Relaxed structures: Al0.625Ga0.375N/In0.0625Al0.6875Ga0.25N on GaN(10−10)

Each layer is strained to the substrate's lattice, and an alloy is one quasirandom cell.

A superlattice of the two layers (Al42Ga20In2N64), relaxed in r2SCAN:
128
Lattice="10.362 0 0 0 6.364 0 0 0 21.5199" pbc="T T T"
Al 3.872 1.591 0.882
N 5.814 1.591 0.875
Ga 9.062 1.588 0.897
N 0.689 4.786 0.948
Al 3.873 4.775 0.881
N 5.815 4.775 0.873
Ga 9.062 4.777 0.892
N 0.69 1.58 0.95
N 3.227 0.001 1.719
Al 6.449 0.001 1.745
N 3.225 3.183 1.716
Al 6.451 3.183 1.741
Al 1.3 0 1.804
N 8.371 0 1.807
Al 1.296 3.183 1.789
N 8.375 3.183 1.8
N 5.836 0.001 3.527
N 5.837 3.182 3.524
N 0.651 0 3.586
Ga 3.868 0.001 3.568
Al 9.079 0 3.561
N 0.653 3.183 3.579
Ga 3.867 3.183 3.566
Al 9.08 3.183 3.559
Ga 6.488 1.592 4.449
N 8.473 1.592 4.408
Ga 6.488 4.773 4.448
N 8.473 4.773 4.406
Al 1.273 1.59 4.452
N 3.195 1.591 4.483
Al 1.274 4.775 4.451
N 3.195 4.774 4.482
N 0.698 1.588 6.255
Al 3.868 1.59 6.252
N 5.804 1.59 6.292
Ga 9.073 1.591 6.264
N 0.698 4.777 6.254
Al 3.867 4.775 6.25
N 5.803 4.775 6.29
Ga 9.075 4.774 6.26
Al 1.3 0 7.125
N 3.224 0 7.091
Al 1.302 3.183 7.104
N 3.226 3.183 7.085
Al 6.451 3.183 7.13
Al 6.453 6.363 7.134
N 8.373 3.185 7.165
N 8.377 6.361 7.171
N 0.652 3.182 8.87
Ga 3.863 3.185 8.936
N 5.833 3.185 8.91
Al 9.082 3.186 8.921
N 0.656 6.363 8.916
Ga 3.861 6.361 8.944
N 5.834 6.361 8.916
Al 9.081 6.359 8.932
Al 1.272 1.613 9.762
Ga 6.495 1.594 9.822
N 8.464 1.593 9.76
Al 1.257 4.749 9.773
Ga 6.505 4.77 9.827
N 8.482 4.77 9.808
N 3.2 1.593 9.87
N 3.189 4.771 9.875
N 0.611 1.694 11.503
N 0.55 4.667 11.505
Al 3.944 1.606 11.62
Ga 9.033 1.607 11.625
Al 3.945 4.759 11.619
Al 9.026 4.753 11.623
N 5.865 1.602 11.681
N 5.858 4.761 11.68
N 3.461 0 12.478
Ga 1.295 3.187 12.499
N 3.295 3.184 12.478
N 8.392 3.216 12.548
N 8.413 6.327 12.531
In 1.328 6.354 12.485
Al 6.476 6.361 12.539
Al 6.482 3.184 12.551
Ga 3.888 3.18 14.342
Al 9.051 3.181 14.331
Al 9.026 6.362 14.343
Ga 3.938 0.002 14.357
N 5.918 0.002 14.361
N 0.635 3.182 14.366
N 5.88 3.18 14.357
N 0.576 6.362 14.452
Al 1.25 1.578 15.23
Al 6.502 1.595 15.228
N 8.415 1.598 15.207
Al 1.265 4.784 15.223
Al 6.494 4.768 15.227
N 8.397 4.764 15.17
N 3.194 1.587 15.261
N 3.205 4.778 15.258
N 0.544 1.506 16.958
Al 3.948 1.579 17.008
N 5.867 1.582 17.022
Al 9.014 1.577 17.015
Al 3.947 4.786 17.011
N 5.873 4.782 17.027
Ga 9.021 4.784 17.023
N 0.606 4.855 16.961
Ga 1.288 0.006 17.922
N 3.294 0.003 17.863
Al 6.477 0.004 17.917
N 8.387 0.038 17.937
N 8.409 3.142 17.935
N 3.462 3.181 17.869
Al 6.472 3.178 17.914
In 1.326 3.171 17.965
Ga 3.888 0.001 19.724
N 5.877 0.001 19.725
Al 9.045 0.005 19.717
Ga 3.941 3.182 19.749
N 5.918 3.182 19.739
Al 9.017 3.177 19.746
N 0.626 0.002 19.79
N 0.564 3.182 19.942
N 3.195 1.595 20.631
Al 6.482 1.583 20.61
N 8.398 1.579 20.577
N 3.195 4.77 20.63
Al 6.482 4.782 20.607
N 8.4 4.785 20.564
Al 1.263 1.582 20.674
Al 1.263 4.783 20.671
